Relaxed structures from a DFT study of the asymmetric 33.6° grain boundary (-2 -13 5)/(-3 -3 2) (Σ33) in fcc Ag

They can include metastable forms and reference structures, such as a clean host or a free molecule. Learned potentials proposed many of the starting structures, and made any amorphous part.

A form of the boundary (Ag202), relaxed in r2SCAN:
202
Lattice="8.7081 0 0.0009 0 13.6149 0.0018 -1.335 -4.2314 30.3023" pbc="T T T"
Ag 1.687 11.745 0.048
Ag 5.072 8.047 0.203
Ag 8.465 4.336 0.394
Ag 3.142 0.618 0.546
Ag 6.53 10.512 0.623
Ag 1.213 6.799 0.798
Ag 4.604 3.108 1.007
Ag 7.981 12.988 1.071
Ag 2.657 9.269 1.23
Ag 6.05 5.566 1.424
Ag 0.731 1.857 1.56
Ag 4.108 11.729 1.618
Ag 7.486 8.036 1.803
Ag 2.187 4.328 2.02
Ag 5.58 0.614 2.094
Ag 0.246 10.53 2.239
Ag 3.632 6.778 2.412
Ag 7.038 3.101 2.622
Ag 1.674 12.976 2.715
Ag 5.07 9.283 2.821
Ag 8.472 5.563 3.02
Ag 3.152 1.829 3.194
Ag 6.57 11.746 3.276
Ag 1.181 8.044 3.39
Ag 8.006 0.549 3.71
Ag 4.611 4.338 3.657
Ag 2.601 10.528 3.892
Ag 6.068 6.855 4.07
Ag 0.768 3.101 4.189
Ag 4.128 12.919 4.173
Ag 7.524 9.28 4.383
Ag 5.624 1.849 4.733
Ag 2.154 5.502 4.717
Ag 3.498 8.077 4.908
Ag 0.246 11.697 5.047
Ag 7.033 4.408 5.308
Ag 1.68 0.515 5.437
Ag 5.084 10.536 5.403
Ag -0.141 6.855 5.575
Ag 3.198 2.987 5.81
Ag 6.634 -0.757 6.031
Ag 8.036 1.86 6.158
Ag 4.523 5.805 6.156
Ag 1.178 9.334 6.278
Ag 4.199 0.406 6.621
Ag 2.742 11.609 6.612
Ag 7.189 9.712 7.054
Ag 2.058 6.98 7.351
Ag 4.423 8.678 7.36
Ag 6.705 6.964 7.506
Ag 0.099 4.667 7.633
Ag 0.113 -0.506 7.85
Ag 5.978 4.335 7.962
Ag 1.478 2.088 8.112
Ag 2.957 4.517 8.063
Ag 4.384 2.181 8.585
Ag 7.357 2.028 8.682
Ag 5.875 -0.306 8.803
Ag 2.833 -0.3 8.9
Ag 1.471 10.819 9.04
Ag 4.402 10.907 9.097
Ag 0.059 8.354 9.176
Ag 7.374 11.029 9.362
Ag 2.934 8.426 9.669
Ag 5.929 8.517 9.706
Ag 7.342 5.92 10.046
Ag 1.504 5.963 10.018
Ag 4.472 5.983 9.962
Ag 0.103 3.507 10.499
Ag 2.947 3.468 10.635
Ag 5.868 3.452 10.664
Ag 1.447 1.023 10.937
Ag 4.382 0.935 11.078
Ag 7.287 0.913 11.14
Ag 0.105 -1.454 11.413
Ag 2.942 -1.531 11.413
Ag 5.832 -1.518 11.471
Ag 1.466 9.641 11.746
Ag 4.399 9.644 11.839
Ag 7.338 9.653 11.869
Ag 0.056 7.19 12.187
Ag 2.968 7.158 12.237
Ag 5.869 7.16 12.25
Ag 1.496 4.728 12.724
Ag 4.414 4.719 12.745
Ag 7.329 4.713 12.738
Ag 0.056 2.243 13.184
Ag 2.949 2.232 13.209
Ag 5.847 2.219 13.257
Ag 1.511 -0.229 13.604
Ag 4.407 -0.266 13.674
Ag 7.311 -0.271 13.691
Ag 0.068 10.89 14.026
Ag 2.954 10.878 14.021
Ag 5.856 10.861 14.08
Ag 1.509 8.404 14.404
Ag 4.416 8.389 14.46
Ag 7.317 8.386 14.461
Ag 0.058 5.938 14.906
Ag 2.965 5.93 14.902
Ag 5.871 5.922 14.924
Ag 7.318 3.45 15.397
Ag 1.505 3.466 15.379
Ag 4.412 3.457 15.401
Ag 0.059 1.001 15.842
Ag 2.96 0.998 15.843
Ag 5.868 0.984 15.899
Ag 1.52 -1.473 16.223
Ag 4.422 -1.49 16.282
Ag 7.308 -1.503 16.277
Ag 0.065 9.659 16.612
Ag 2.969 9.654 16.629
Ag 5.866 9.616 16.699
Ag 1.529 7.169 17.046
Ag 7.32 7.144 17.119
Ag 4.428 7.156 17.094
Ag 0.048 4.675 17.564
Ag 2.962 4.668 17.558
Ag 5.88 4.66 17.579
Ag 1.507 2.227 18.053
Ag 4.408 2.23 18.066
Ag 7.32 2.198 18.116
Ag 0.038 -0.265 18.434
Ag 2.977 -0.257 18.464
Ag 5.91 -0.254 18.556
Ag 1.544 10.905 18.832
Ag 7.271 10.842 18.89
Ag 4.435 10.919 18.89
Ag 0.09 8.475 19.163
Ag 2.995 8.453 19.224
Ag 5.93 8.364 19.366
Ag 1.508 5.935 19.639
Ag 4.429 5.919 19.668
Ag 7.274 5.88 19.804
Ag 2.904 3.405 20.341
Ag 5.872 3.425 20.285
Ag 0.034 3.468 20.257
Ag 1.447 0.87 20.597
Ag 4.443 0.962 20.634
Ag 0.002 -1.642 20.941
Ag 7.317 1.033 21.127
Ag 2.974 -1.519 21.206
Ag 5.905 -1.431 21.263
Ag 4.543 9.687 21.403
Ag 1.501 9.693 21.5
Ag 0.019 7.36 21.621
Ag 2.992 7.206 21.718
Ag 4.419 4.87 22.24
Ag 5.898 7.299 22.191
Ag 1.399 5.052 22.34
Ag 7.264 9.893 22.453
Ag 7.277 4.721 22.67
Ag 0.671 2.423 22.797
Ag 2.953 0.709 22.943
Ag 5.318 2.408 22.952
Ag 0.188 -0.324 23.249
Ag 4.634 -2.222 23.691
Ag 3.177 8.982 23.682
Ag 6.198 0.054 24.025
Ag 2.853 3.582 24.147
Ag -0.66 7.528 24.145
Ag 0.742 10.145 24.272
Ag 4.178 6.401 24.493
Ag 7.517 2.533 24.728
Ag 2.292 -1.149 24.9
Ag 5.696 8.873 24.866
Ag 0.343 4.98 24.995
Ag 7.13 -2.31 25.256
Ag 3.878 1.31 25.395
Ag 5.223 3.885 25.586
Ag 1.753 7.538 25.57
Ag -0.148 0.108 25.92
Ag 3.248 -3.532 26.13
Ag 6.608 6.286 26.114
Ag 1.308 2.532 26.233
Ag 4.775 -1.14 26.411
Ag 2.765 5.05 26.646
Ag -0.63 8.838 26.593
Ag 6.195 1.343 26.913
Ag 0.807 -2.359 27.027
Ag 4.225 7.558 27.109
Ag -1.096 3.825 27.283
Ag 2.306 0.105 27.482
Ag 5.702 -3.588 27.588
Ag 0.339 6.287 27.681
Ag 3.744 2.61 27.89
Ag 7.131 -1.143 28.064
Ag 1.796 8.774 28.209
Ag 5.19 5.06 28.283
Ag -0.11 1.351 28.5
Ag 3.268 -2.341 28.684
Ag 6.645 7.531 28.743
Ag 1.326 3.821 28.879
Ag 4.719 0.118 29.073
Ag -0.605 -3.6 29.232
Ag 2.772 6.28 29.296
Ag 6.163 2.588 29.505
Ag 0.846 -1.125 29.68
Ag 4.234 8.77 29.757
Ag -1.088 5.051 29.909
Ag 2.304 1.341 30.1
Ag 5.689 -2.358 30.255
